Relaxed structures from a DFT study of C at the Σ11 (113)[1-10] symmetric tilt grain boundary in fcc Rh

They can include metastable forms and reference structures, such as a clean host or a free molecule. Learned potentials proposed many of the starting structures, and made any amorphous part.

A periodic cell (CRh168), relaxed in r2SCAN with the first 21 atoms held:
169
Lattice="9.4061 4.4566 0 0 8.9132 0 0 0 27.7499" pbc="T T T"
Rh 1.344 3.24 0
Rh 4.031 3.24 0
Rh 6.719 3.24 0
Rh 0 7.696 0
Rh 2.687 7.696 0
Rh 5.375 7.696 0
Rh 8.062 7.696 0
Rh 0 1.211 1.266
Rh 1.344 5.667 1.266
Rh 4.031 5.668 1.266
Rh 6.719 5.668 1.266
Rh 2.687 10.124 1.266
Rh 5.375 10.124 1.266
Rh 8.062 10.124 1.266
Rh 0 1.211 26.484
Rh 1.344 5.667 26.484
Rh 4.031 5.668 26.484
Rh 6.719 5.668 26.484
Rh 2.687 10.124 26.484
Rh 5.375 10.124 26.484
Rh 8.062 10.124 26.484
Rh 2.686 3.651 2.322
Rh 5.373 3.651 2.322
Rh 1.342 8.107 2.322
Rh 4.029 8.107 2.322
Rh 6.717 8.107 2.321
Rh 9.405 8.107 2.322
Rh 8.061 12.563 2.321
Rh 1.343 1.631 3.502
Rh -0.001 6.087 3.503
Rh 2.687 6.088 3.503
Rh 5.374 6.088 3.503
Rh 8.061 6.087 3.501
Rh 4.031 10.544 3.502
Rh 6.718 10.544 3.501
Rh 1.342 4.055 4.639
Rh 4.03 4.055 4.639
Rh 6.718 4.055 4.636
Rh -0.001 8.512 4.637
Rh 2.686 8.512 4.639
Rh 5.373 8.512 4.637
Rh 8.06 8.512 4.636
Rh 2.685 2.03 5.781
Rh 1.341 6.489 5.784
Rh 4.029 6.489 5.784
Rh 6.715 6.488 5.782
Rh 9.403 6.488 5.781
Rh 5.373 10.945 5.781
Rh 8.061 10.945 5.782
Rh 2.686 4.464 6.924
Rh 5.374 4.465 6.925
Rh 8.061 4.465 6.926
Rh 1.342 8.921 6.927
Rh 4.03 8.921 6.927
Rh 6.717 8.922 6.926
Rh 9.404 8.922 6.925
Rh 1.339 2.439 8.066
Rh 4.034 2.439 8.066
Rh -0.001 6.9 8.072
Rh 2.687 6.897 8.071
Rh 5.374 6.899 8.072
Rh 8.056 6.898 8.063
Rh 6.724 11.355 8.063
Rh 1.339 4.872 9.212
Rh 4.033 4.872 9.213
Rh 6.721 4.874 9.215
Rh 9.401 4.873 9.216
Rh 2.686 9.326 9.211
Rh 5.377 9.33 9.216
Rh 8.057 9.33 9.214
Rh 2.685 2.831 10.319
Rh 5.376 2.844 10.342
Rh 9.4 7.301 10.341
Rh 1.338 7.298 10.357
Rh 4.033 7.299 10.357
Rh 6.72 7.3 10.36
Rh 8.056 11.757 10.36
Rh 1.338 0.815 11.526
Rh 2.686 5.3 11.472
Rh 5.396 5.285 11.516
Rh 8.062 5.282 11.541
Rh 4.033 9.728 11.526
Rh 6.716 9.74 11.541
Rh 9.382 9.741 11.516
Rh 1.329 3.23 12.586
Rh 4.041 3.23 12.586
Rh 6.711 3.263 12.604
Rh 2.685 7.733 12.598
Rh 5.372 7.72 12.603
Rh 8.065 7.719 12.604
Rh 9.404 12.176 12.603
C 2.684 4.138 13.875
Rh 1.331 5.694 13.874
Rh 4.036 5.694 13.874
Rh 6.709 5.688 13.873
Rh 9.393 5.671 13.873
Rh 2.683 10.081 13.873
Rh 5.38 10.128 13.873
Rh 8.065 10.144 13.873
Rh 6.71 3.263 15.145
Rh 5.371 7.719 15.147
Rh 8.064 7.719 15.145
Rh 9.403 12.176 15.147
Rh 1.328 3.23 15.163
Rh 4.041 3.23 15.163
Rh 2.684 7.733 15.152
Rh 1.338 0.816 16.222
Rh 5.396 5.287 16.232
Rh 8.062 5.284 16.207
Rh 4.033 9.729 16.222
Rh 6.716 9.741 16.207
Rh 9.382 9.743 16.232
Rh 2.686 5.301 16.276
Rh 2.686 2.83 17.43
Rh 5.376 2.844 17.407
Rh 1.338 7.299 17.391
Rh 4.033 7.299 17.391
Rh 6.72 7.301 17.388
Rh 9.4 7.301 17.407
Rh 8.057 11.757 17.389
Rh 1.338 4.871 18.537
Rh 4.033 4.871 18.537
Rh 6.721 4.872 18.535
Rh 9.401 4.872 18.534
Rh 2.686 9.325 18.538
Rh 5.377 9.328 18.534
Rh 8.057 9.329 18.535
Rh 1.339 2.439 19.682
Rh 4.034 2.44 19.682
Rh 2.687 6.898 19.678
Rh 5.374 6.9 19.677
Rh 8.056 6.899 19.686
Rh 6.723 11.355 19.686
Rh 9.405 11.357 19.677
Rh 2.686 4.464 20.825
Rh 5.374 4.465 20.824
Rh 8.061 4.465 20.823
Rh 1.342 8.921 20.823
Rh 4.03 8.921 20.823
Rh 6.716 8.922 20.823
Rh 9.403 8.922 20.824
Rh 2.685 2.03 21.969
Rh 1.342 6.488 21.966
Rh 4.029 6.488 21.966
Rh 6.715 6.488 21.967
Rh 9.403 6.487 21.968
Rh 5.373 10.944 21.968
Rh 8.061 10.945 21.968
Rh 1.342 4.057 23.11
Rh 4.03 4.057 23.11
Rh 6.718 4.057 23.113
Rh 2.686 8.514 23.111
Rh 5.373 8.513 23.112
Rh 8.06 8.513 23.114
Rh 9.405 12.97 23.112
Rh 1.342 1.631 24.248
Rh 2.686 6.088 24.247
Rh 5.374 6.087 24.248
Rh 8.061 6.087 24.249
Rh 4.03 10.544 24.249
Rh 6.718 10.544 24.249
Rh 9.405 10.544 24.247
Rh 2.685 3.65 25.428
Rh 5.372 3.65 25.428
Rh 1.342 8.106 25.428
Rh 4.029 8.106 25.428
Rh 6.716 8.106 25.429
Rh 9.404 8.106 25.428
Rh 8.06 12.562 25.429

A periodic cell (CRh168), relaxed in r2SCAN with the first 21 atoms held:
169
Lattice="9.4061 4.4566 0 0 8.9132 0 0 0 27.7499" pbc="T T T"
Rh 1.344 3.24 0
Rh 4.031 3.24 0
Rh 6.719 3.24 0
Rh 0 7.696 0
Rh 2.687 7.696 0
Rh 5.375 7.696 0
Rh 8.062 7.696 0
Rh 0 1.211 1.266
Rh 1.344 5.667 1.266
Rh 4.031 5.668 1.266
Rh 6.719 5.668 1.266
Rh 2.687 10.124 1.266
Rh 5.375 10.124 1.266
Rh 8.062 10.124 1.266
Rh 0 1.211 26.484
Rh 1.344 5.667 26.484
Rh 4.031 5.668 26.484
Rh 6.719 5.668 26.484
Rh 2.687 10.124 26.484
Rh 5.375 10.124 26.484
Rh 8.062 10.124 26.484
Rh 5.373 3.65 2.321
Rh 2.686 3.65 2.322
Rh 1.342 8.107 2.322
Rh 4.029 8.107 2.322
Rh 6.717 8.106 2.321
Rh 9.405 8.107 2.322
Rh 8.061 12.564 2.322
Rh 1.343 1.63 3.503
Rh 2.687 6.087 3.502
Rh 5.375 6.087 3.501
Rh 8.062 6.087 3.503
Rh 4.03 10.544 3.503
Rh 6.717 10.543 3.501
Rh 9.405 10.543 3.502
Rh 1.342 4.054 4.638
Rh 4.029 4.054 4.637
Rh 6.716 4.055 4.635
Rh 2.687 8.511 4.638
Rh 5.375 8.511 4.636
Rh 8.062 8.511 4.637
Rh 9.404 12.967 4.639
Rh 2.684 2.031 5.784
Rh 1.341 6.485 5.78
Rh 4.03 6.487 5.782
Rh 6.717 6.487 5.782
Rh 9.404 6.488 5.784
Rh 5.371 10.944 5.782
Rh 8.059 10.944 5.782
Rh 2.685 4.462 6.926
Rh 5.372 4.464 6.925
Rh 8.059 4.464 6.925
Rh 1.342 8.919 6.922
Rh 4.031 8.92 6.925
Rh 6.718 8.921 6.925
Rh 9.405 8.918 6.926
Rh 1.343 2.436 8.074
Rh 4.031 2.441 8.071
Rh 2.69 6.891 8.065
Rh 5.379 6.896 8.065
Rh 8.06 6.898 8.071
Rh 9.401 11.348 8.065
Rh 6.712 11.353 8.065
Rh 1.341 4.864 9.21
Rh 4.032 4.87 9.215
Rh 6.71 4.872 9.213
Rh 9.393 4.863 9.207
Rh 2.697 9.32 9.208
Rh 5.38 9.329 9.213
Rh 8.058 9.327 9.215
Rh 1.341 7.271 10.314
Rh 4.032 7.299 10.345
Rh 8.056 11.756 10.345
Rh 2.695 2.845 10.362
Rh 5.375 2.845 10.359
Rh 6.713 7.302 10.358
Rh 9.393 7.301 10.362
Rh 1.341 0.855 11.438
Rh 2.686 5.263 11.527
Rh 5.363 5.281 11.546
Rh 8.017 5.284 11.515
Rh 4.072 9.741 11.515
Rh 6.727 9.737 11.546
Rh 9.403 9.72 11.527
Rh 1.34 3.293 12.61
Rh 4.025 3.254 12.614
Rh 6.707 3.266 12.608
Rh 2.736 7.646 12.604
Rh 5.38 7.723 12.609
Rh 8.062 7.711 12.614
Rh 9.351 12.103 12.604
C 1.34 8.912 13.23
Rh 1.339 5.656 13.894
Rh 4.033 5.68 13.891
Rh 6.711 5.688 13.877
Rh 9.359 5.705 13.918
Rh 5.373 10.144 13.877
Rh 8.052 10.136 13.892
Rh 2.726 10.162 13.918
Rh 6.716 3.27 15.147
Rh 5.37 7.726 15.147
Rh 1.339 3.285 15.161
Rh 4.036 3.286 15.161
Rh 2.688 7.704 15.185
Rh 8.051 7.742 15.162
Rh 9.397 12.16 15.185
Rh 2.689 5.281 16.223
Rh 5.38 5.297 16.219
Rh 8.049 5.291 16.229
Rh 4.04 9.749 16.229
Rh 9.4 9.737 16.224
Rh 6.71 9.753 16.219
Rh 1.341 0.829 16.253
Rh 2.687 2.848 17.396
Rh 5.375 2.852 17.394
Rh 1.341 7.296 17.413
Rh 4.03 7.307 17.4
Rh 6.712 7.309 17.395
Rh 9.401 7.304 17.397
Rh 8.058 11.764 17.4
Rh 1.341 4.877 18.54
Rh 4.031 4.88 18.537
Rh 6.715 4.882 18.537
Rh 9.401 4.878 18.54
Rh 2.688 9.335 18.54
Rh 5.374 9.338 18.537
Rh 8.057 9.336 18.537
Rh 1.342 2.449 19.679
Rh 4.03 2.449 19.679
Rh 2.687 6.904 19.683
Rh 5.373 6.906 19.68
Rh 8.06 6.906 19.679
Rh 6.717 11.362 19.68
Rh 9.404 11.36 19.683
Rh 2.686 4.47 20.824
Rh 5.373 4.47 20.825
Rh 8.059 4.47 20.825
Rh 1.342 8.927 20.825
Rh 4.03 8.927 20.825
Rh 6.716 8.927 20.825
Rh 9.403 8.926 20.824
Rh 2.685 2.036 21.967
Rh 1.341 6.491 21.969
Rh 4.029 6.492 21.969
Rh 6.716 6.492 21.969
Rh 9.403 6.492 21.967
Rh 5.371 10.949 21.969
Rh 8.058 10.948 21.969
Rh 1.342 4.06 23.111
Rh 4.029 4.06 23.113
Rh 6.716 4.06 23.113
Rh 2.686 8.517 23.111
Rh 5.374 8.516 23.113
Rh 8.061 8.517 23.113
Rh 9.404 12.973 23.111
Rh 1.342 1.633 24.248
Rh 2.686 6.09 24.249
Rh 5.374 6.09 24.249
Rh 8.061 6.09 24.249
Rh 4.029 10.546 24.249
Rh 6.717 10.546 24.249
Rh 9.405 10.547 24.249
Rh 2.685 3.651 25.428
Rh 5.372 3.651 25.429
Rh 1.341 8.107 25.428
Rh 4.029 8.107 25.428
Rh 6.716 8.107 25.429
Rh 9.404 8.107 25.428
Rh 8.06 12.564 25.429

A periodic cell (CRh168), relaxed in r2SCAN with the first 21 atoms held:
169
Lattice="9.4061 4.4566 0 0 8.9132 0 0 0 27.7499" pbc="T T T"
Rh 1.344 3.24 0
Rh 4.031 3.24 0
Rh 6.719 3.24 0
Rh 0 7.696 0
Rh 2.687 7.696 0
Rh 5.375 7.696 0
Rh 8.062 7.696 0
Rh 0 1.211 1.266
Rh 1.344 5.667 1.266
Rh 4.031 5.668 1.266
Rh 6.719 5.668 1.266
Rh 2.687 10.124 1.266
Rh 5.375 10.124 1.266
Rh 8.062 10.124 1.266
Rh 0 1.211 26.484
Rh 1.344 5.667 26.484
Rh 4.031 5.668 26.484
Rh 6.719 5.668 26.484
Rh 2.687 10.124 26.484
Rh 5.375 10.124 26.484
Rh 8.062 10.124 26.484
Rh 2.686 3.651 2.322
Rh 5.373 3.651 2.321
Rh 1.342 8.107 2.321
Rh 4.03 8.107 2.321
Rh 6.718 8.108 2.321
Rh 9.405 8.108 2.321
Rh 8.06 12.564 2.321
Rh 1.343 1.631 3.502
Rh 0 6.089 3.501
Rh 2.687 6.088 3.501
Rh 5.374 6.088 3.501
Rh 8.061 6.088 3.501
Rh 4.031 10.545 3.501
Rh 6.719 10.545 3.501
Rh 1.343 4.057 4.638
Rh 4.03 4.057 4.638
Rh 6.716 4.057 4.636
Rh 2.686 8.511 4.635
Rh 5.375 8.512 4.636
Rh 8.062 8.513 4.636
Rh 9.404 12.97 4.636
Rh 2.685 2.032 5.776
Rh 1.342 6.488 5.78
Rh 4.029 6.488 5.78
Rh 6.717 6.491 5.781
Rh 9.404 6.491 5.78
Rh 5.373 10.948 5.781
Rh 8.06 10.948 5.781
Rh 2.686 4.465 6.927
Rh 5.375 4.468 6.923
Rh 8.059 4.468 6.923
Rh 1.34 8.919 6.918
Rh 4.033 8.919 6.917
Rh 6.719 8.925 6.923
Rh 9.404 8.924 6.923
Rh 1.333 2.435 8.063
Rh 4.04 2.435 8.064
Rh 2.687 6.892 8.068
Rh 5.375 6.899 8.068
Rh 8.055 6.902 8.066
Rh 6.725 11.359 8.066
Rh 9.405 11.355 8.067
Rh 1.332 4.88 9.217
Rh 4.041 4.88 9.218
Rh 6.72 4.88 9.215
Rh 9.4 4.877 9.204
Rh 2.687 9.309 9.176
Rh 5.379 9.334 9.204
Rh 8.059 9.337 9.214
Rh 2.685 2.882 10.279
Rh 5.413 2.854 10.341
Rh 9.364 7.31 10.341
Rh 1.343 7.294 10.357
Rh 4.029 7.294 10.357
Rh 6.709 7.302 10.36
Rh 8.068 11.758 10.361
Rh 1.273 0.764 11.506
Rh 2.686 5.309 11.533
Rh 5.381 5.28 11.531
Rh 8.053 5.283 11.549
Rh 4.099 9.678 11.507
Rh 6.726 9.739 11.549
Rh 9.398 9.736 11.532
C 2.686 2.038 12.103
Rh 6.73 3.252 12.613
Rh 2.686 7.676 12.624
Rh 5.378 7.708 12.624
Rh 8.048 7.709 12.613
Rh 9.399 12.164 12.624
Rh 1.275 3.321 12.674
Rh 4.097 3.321 12.675
Rh 1.34 5.699 13.892
Rh 4.028 5.699 13.892
Rh 6.709 5.681 13.884
Rh 9.365 5.667 13.913
Rh 5.409 10.124 13.913
Rh 8.065 10.138 13.884
Rh 2.685 10.104 13.961
Rh 1.33 3.263 15.195
Rh 4.039 3.263 15.196
Rh 6.719 3.257 15.155
Rh 2.684 7.723 15.164
Rh 5.375 7.711 15.159
Rh 8.056 7.714 15.155
Rh 9.4 12.168 15.159
Rh 1.332 0.816 16.235
Rh 2.686 5.279 16.219
Rh 5.378 5.277 16.22
Rh 8.057 5.275 16.222
Rh 4.04 9.729 16.235
Rh 6.722 9.731 16.222
Rh 9.401 9.733 16.22
Rh 2.685 2.837 17.407
Rh 5.378 2.837 17.406
Rh 1.34 7.294 17.399
Rh 4.031 7.293 17.399
Rh 6.717 7.295 17.4
Rh 9.399 7.293 17.406
Rh 8.06 11.752 17.4
Rh 1.341 4.871 18.538
Rh 4.03 4.871 18.538
Rh 6.717 4.872 18.539
Rh 9.401 4.869 18.543
Rh 2.686 9.325 18.543
Rh 5.377 9.326 18.543
Rh 8.061 9.328 18.538
Rh 1.342 2.439 19.683
Rh 4.031 2.439 19.683
Rh -0.001 6.896 19.682
Rh 2.686 6.896 19.68
Rh 5.374 6.896 19.682
Rh 8.06 6.897 19.684
Rh 6.719 11.354 19.684
Rh -0.001 4.462 20.827
Rh 2.686 4.463 20.825
Rh 5.372 4.462 20.827
Rh 8.059 4.463 20.827
Rh 1.341 8.918 20.826
Rh 4.03 8.918 20.826
Rh 6.719 8.919 20.827
Rh 2.685 2.029 21.969
Rh 1.342 6.486 21.969
Rh 4.028 6.486 21.969
Rh 6.715 6.486 21.971
Rh 9.403 6.486 21.971
Rh 5.373 10.942 21.971
Rh 8.061 10.942 21.971
Rh 1.343 4.055 23.112
Rh 4.029 4.055 23.113
Rh 6.717 4.055 23.114
Rh 2.686 8.512 23.113
Rh 5.373 8.512 23.113
Rh 8.061 8.511 23.113
Rh 9.405 12.968 23.113
Rh 1.343 1.63 24.249
Rh -0.001 6.086 24.25
Rh 2.686 6.087 24.249
Rh 5.373 6.086 24.25
Rh 8.061 6.086 24.25
Rh 4.029 10.543 24.249
Rh 6.718 10.543 24.25
Rh 2.685 3.649 25.428
Rh 5.372 3.649 25.43
Rh 1.342 8.106 25.43
Rh 4.029 8.106 25.429
Rh 6.717 8.105 25.429
Rh 9.404 8.105 25.429
Rh 8.06 12.562 25.429

A periodic cell (CRh168), relaxed in r2SCAN with the first 21 atoms held:
169
Lattice="9.4061 4.4566 0 0 8.9132 0 0 0 27.7499" pbc="T T T"
Rh 1.344 3.24 0
Rh 4.031 3.24 0
Rh 6.719 3.24 0
Rh 0 7.696 0
Rh 2.687 7.696 0
Rh 5.375 7.696 0
Rh 8.062 7.696 0
Rh 0 1.211 1.266
Rh 1.344 5.667 1.266
Rh 4.031 5.668 1.266
Rh 6.719 5.668 1.266
Rh 2.687 10.124 1.266
Rh 5.375 10.124 1.266
Rh 8.062 10.124 1.266
Rh 0 1.211 26.484
Rh 1.344 5.667 26.484
Rh 4.031 5.668 26.484
Rh 6.719 5.668 26.484
Rh 2.687 10.124 26.484
Rh 5.375 10.124 26.484
Rh 8.062 10.124 26.484
Rh 2.687 3.649 2.322
Rh 5.374 3.65 2.321
Rh 1.342 8.106 2.321
Rh 4.029 8.106 2.321
Rh 6.716 8.107 2.321
Rh 9.404 8.106 2.322
Rh 8.061 12.563 2.321
Rh 1.344 1.627 3.501
Rh 0 6.086 3.502
Rh 2.687 6.086 3.502
Rh 5.374 6.086 3.5
Rh 8.062 6.086 3.501
Rh 4.032 10.542 3.501
Rh 6.719 10.543 3.5
Rh 1.343 4.051 4.634
Rh 4.032 4.053 4.635
Rh 6.719 4.055 4.637
Rh 0 8.508 4.636
Rh 2.687 8.508 4.637
Rh 5.374 8.511 4.637
Rh 8.06 8.51 4.635
Rh 2.69 2.025 5.776
Rh 1.343 6.482 5.783
Rh 4.032 6.487 5.78
Rh 6.716 6.487 5.781
Rh 9.402 6.481 5.776
Rh 5.375 10.943 5.782
Rh 8.059 10.943 5.779
Rh 2.699 4.452 6.917
Rh 5.381 4.462 6.923
Rh 8.062 4.46 6.924
Rh 1.344 8.91 6.922
Rh 4.032 8.916 6.925
Rh 6.712 8.918 6.923
Rh 9.395 8.909 6.916
Rh 1.345 2.411 8.041
Rh 4.036 2.436 8.067
Rh 2.701 6.9 8.072
Rh 5.379 6.897 8.071
Rh 8.059 6.893 8.067
Rh 6.716 11.354 8.07
Rh 9.394 11.357 8.071
Rh 1.344 4.909 9.131
Rh 0.002 0.403 9.216
Rh 4.071 4.877 9.201
Rh 6.726 4.867 9.225
Rh 2.686 9.316 9.217
Rh 5.368 9.323 9.225
Rh 8.023 9.334 9.201
Rh 2.753 2.782 10.346
Rh 9.341 7.239 10.346
Rh 5.389 2.834 10.369
Rh 1.343 7.321 10.36
Rh 4.036 7.293 10.36
Rh 6.705 7.291 10.37
Rh 8.057 11.749 10.36
C 1.344 4.094 10.941
Rh 1.345 0.763 11.56
Rh 2.761 5.327 11.594
Rh 5.389 5.254 11.555
Rh 8.06 5.264 11.565
Rh 4.036 9.72 11.564
Rh 6.706 9.711 11.555
Rh 9.334 9.784 11.594
Rh 4.077 3.232 12.648
Rh 6.727 3.242 12.621
Rh 2.688 7.711 12.631
Rh 5.366 7.699 12.621
Rh 8.016 7.689 12.648
Rh 9.405 12.168 12.631
Rh 1.343 3.16 12.706
Rh 1.342 5.705 13.943
Rh 4.034 5.671 13.905
Rh 6.716 5.666 13.897
Rh 9.397 5.664 13.898
Rh 2.694 10.12 13.898
Rh 5.375 10.123 13.897
Rh 8.056 10.127 13.904
Rh 4.03 3.25 15.168
Rh 6.717 3.246 15.157
Rh 1.343 3.274 15.202
Rh 2.689 7.714 15.162
Rh 5.374 7.703 15.157
Rh 8.062 7.707 15.168
Rh 9.402 12.171 15.162
Rh 1.344 0.814 16.226
Rh 2.695 5.274 16.23
Rh 5.382 5.268 16.224
Rh 8.061 5.268 16.223
Rh 4.034 9.725 16.222
Rh 6.714 9.724 16.224
Rh 9.401 9.731 16.231
Rh 2.692 2.83 17.405
Rh 5.378 2.833 17.402
Rh 1.344 7.29 17.403
Rh 4.033 7.291 17.4
Rh 6.716 7.29 17.402
Rh 9.401 7.286 17.405
Rh 8.06 11.747 17.4
Rh 0 0.409 18.54
Rh 1.344 4.865 18.541
Rh 4.033 4.866 18.54
Rh 6.72 4.867 18.541
Rh 2.688 9.322 18.54
Rh 5.374 9.323 18.541
Rh 8.06 9.323 18.54
Rh 1.344 2.435 19.684
Rh 4.033 2.435 19.684
Rh 0 6.892 19.681
Rh 2.688 6.892 19.681
Rh 5.375 6.893 19.682
Rh 8.062 6.892 19.684
Rh 6.719 11.349 19.683
Rh 0 4.459 20.826
Rh 2.688 4.458 20.826
Rh 5.375 4.459 20.828
Rh 8.062 4.459 20.826
Rh 1.344 8.915 20.826
Rh 4.031 8.915 20.826
Rh 6.718 8.915 20.828
Rh 2.687 2.026 21.971
Rh 1.342 6.483 21.97
Rh 4.029 6.483 21.97
Rh 6.716 6.483 21.971
Rh 9.404 6.483 21.97
Rh 5.374 10.94 21.971
Rh 8.062 10.94 21.969
Rh 1.343 4.053 23.113
Rh 4.031 4.053 23.113
Rh 6.718 4.053 23.114
Rh 0 8.51 23.113
Rh 2.687 8.51 23.113
Rh 5.374 8.509 23.114
Rh 8.062 8.509 23.113
Rh 1.343 1.629 24.249
Rh -0.001 6.085 24.249
Rh 2.687 6.085 24.249
Rh 5.374 6.085 24.25
Rh 8.062 6.085 24.25
Rh 6.718 10.541 24.25
Rh 4.03 10.542 24.25
Rh 2.686 3.648 25.429
Rh 5.373 3.648 25.43
Rh 1.342 8.105 25.43
Rh 4.029 8.104 25.429
Rh 6.717 8.105 25.429
Rh 9.404 8.105 25.429
Rh 8.061 12.561 25.429

A periodic cell (CRh168), relaxed in r2SCAN with the first 21 atoms held:
169
Lattice="9.4061 4.4566 0 0 8.9132 0 0 0 27.7499" pbc="T T T"
Rh 1.344 3.24 0
Rh 4.031 3.24 0
Rh 6.719 3.24 0
Rh 0 7.696 0
Rh 2.687 7.696 0
Rh 5.375 7.696 0
Rh 8.062 7.696 0
Rh 0 1.211 1.266
Rh 1.344 5.667 1.266
Rh 4.031 5.668 1.266
Rh 6.719 5.668 1.266
Rh 2.687 10.124 1.266
Rh 5.375 10.124 1.266
Rh 8.062 10.124 1.266
Rh 0 1.211 26.484
Rh 1.344 5.667 26.484
Rh 4.031 5.668 26.484
Rh 6.719 5.668 26.484
Rh 2.687 10.124 26.484
Rh 5.375 10.124 26.484
Rh 8.062 10.124 26.484
Rh 2.686 3.651 2.321
Rh 5.372 3.651 2.321
Rh 1.342 8.107 2.321
Rh 4.029 8.107 2.321
Rh 6.717 8.107 2.32
Rh 9.405 8.107 2.321
Rh 8.06 12.564 2.32
Rh 1.343 1.631 3.5
Rh -0.001 6.088 3.501
Rh 2.687 6.089 3.502
Rh 5.374 6.088 3.501
Rh 8.061 6.088 3.499
Rh 4.03 10.545 3.5
Rh 6.719 10.544 3.499
Rh 1.343 4.056 4.637
Rh 4.028 4.056 4.637
Rh 6.716 4.055 4.633
Rh 2.686 8.513 4.636
Rh 5.373 8.512 4.634
Rh 8.062 8.512 4.633
Rh 9.405 12.969 4.634
Rh 2.685 2.032 5.779
Rh 1.342 6.489 5.78
Rh 4.028 6.489 5.781
Rh 6.714 6.488 5.777
Rh 9.404 6.489 5.777
Rh 5.371 10.945 5.778
Rh 8.061 10.945 5.777
Rh 2.686 4.465 6.925
Rh 5.373 4.465 6.923
Rh 8.062 4.465 6.92
Rh 1.343 8.921 6.922
Rh 4.029 8.921 6.922
Rh 6.716 8.922 6.92
Rh 9.404 8.922 6.922
Rh 1.339 2.44 8.068
Rh 4.034 2.44 8.067
Rh -0.001 6.9 8.067
Rh 2.686 6.897 8.069
Rh 5.373 6.9 8.067
Rh 8.052 6.898 8.052
Rh 6.727 11.354 8.052
Rh 1.338 4.875 9.213
Rh 4.033 4.875 9.213
Rh 6.72 4.878 9.208
Rh 9.401 4.875 9.208
Rh 2.686 9.326 9.208
Rh 5.376 9.332 9.208
Rh 8.057 9.334 9.208
Rh 2.685 2.834 10.319
Rh 5.389 2.841 10.325
Rh 9.386 7.298 10.325
Rh 1.338 7.298 10.35
Rh 4.032 7.298 10.35
Rh 6.715 7.303 10.352
Rh 8.06 11.759 10.352
Rh 1.335 0.809 11.509
Rh 2.686 5.293 11.513
Rh 5.391 5.295 11.523
Rh 8.065 5.283 11.535
Rh 4.036 9.722 11.509
Rh 6.712 9.74 11.535
Rh 9.387 9.751 11.523
Rh 1.269 3.288 12.554
Rh 4.101 3.287 12.554
Rh 6.721 3.264 12.6
Rh 2.685 7.691 12.589
Rh 5.373 7.72 12.603
Rh 8.055 7.72 12.6
Rh 9.402 12.177 12.603
C 2.685 3.014 13.876
Rh 1.328 5.722 13.874
Rh 4.037 5.723 13.874
Rh 6.712 5.689 13.873
Rh 9.368 5.659 13.874
Rh 2.683 9.979 13.873
Rh 5.404 10.116 13.874
Rh 8.06 10.145 13.873
Rh 5.372 7.721 15.147
Rh 9.401 12.178 15.147
Rh 1.268 3.289 15.195
Rh 4.101 3.288 15.196
Rh 6.72 3.264 15.15
Rh 2.683 7.693 15.161
Rh 8.053 7.72 15.15
Rh 1.335 0.811 16.239
Rh 2.685 5.295 16.235
Rh 5.391 5.297 16.226
Rh 8.064 5.285 16.213
Rh 4.036 9.724 16.239
Rh 6.712 9.741 16.213
Rh 9.386 9.753 16.226
Rh 2.685 2.834 17.429
Rh 5.389 2.842 17.424
Rh 1.338 7.299 17.398
Rh 4.032 7.298 17.398
Rh 6.715 7.304 17.397
Rh 9.386 7.299 17.424
Rh 8.06 11.76 17.397
Rh 1.337 4.874 18.536
Rh 4.033 4.874 18.536
Rh 6.72 4.877 18.541
Rh 9.4 4.875 18.542
Rh 2.685 9.325 18.541
Rh 5.376 9.332 18.542
Rh 8.056 9.334 18.541
Rh 1.339 2.441 19.682
Rh 4.034 2.441 19.682
Rh -0.001 6.901 19.682
Rh 2.686 6.898 19.68
Rh 5.373 6.901 19.682
Rh 8.051 6.899 19.697
Rh 6.727 11.356 19.697
Rh 2.685 4.466 20.824
Rh 5.373 4.466 20.827
Rh 8.061 4.466 20.829
Rh 1.342 8.922 20.827
Rh 4.029 8.922 20.827
Rh 6.716 8.922 20.829
Rh 9.404 8.923 20.827
Rh 2.685 2.032 21.97
Rh 1.342 6.489 21.969
Rh 4.028 6.489 21.969
Rh 6.714 6.488 21.973
Rh 9.404 6.489 21.972
Rh 5.371 10.945 21.972
Rh 8.061 10.945 21.972
Rh 1.343 4.058 23.112
Rh 4.028 4.058 23.112
Rh 6.716 4.056 23.116
Rh 2.686 8.515 23.113
Rh 5.373 8.514 23.115
Rh 8.061 8.513 23.116
Rh 9.404 12.97 23.115
Rh 1.342 1.631 24.25
Rh 2.686 6.089 24.249
Rh 5.373 6.088 24.249
Rh 9.405 10.544 24.249
Rh 8.06 6.088 24.251
Rh 4.03 10.545 24.25
Rh 6.718 10.544 24.251
Rh 5.372 3.65 25.43
Rh 2.685 3.65 25.429
Rh 1.341 8.106 25.429
Rh 4.029 8.107 25.429
Rh 6.717 8.106 25.43
Rh 9.405 8.107 25.429
Rh 8.06 12.562 25.43
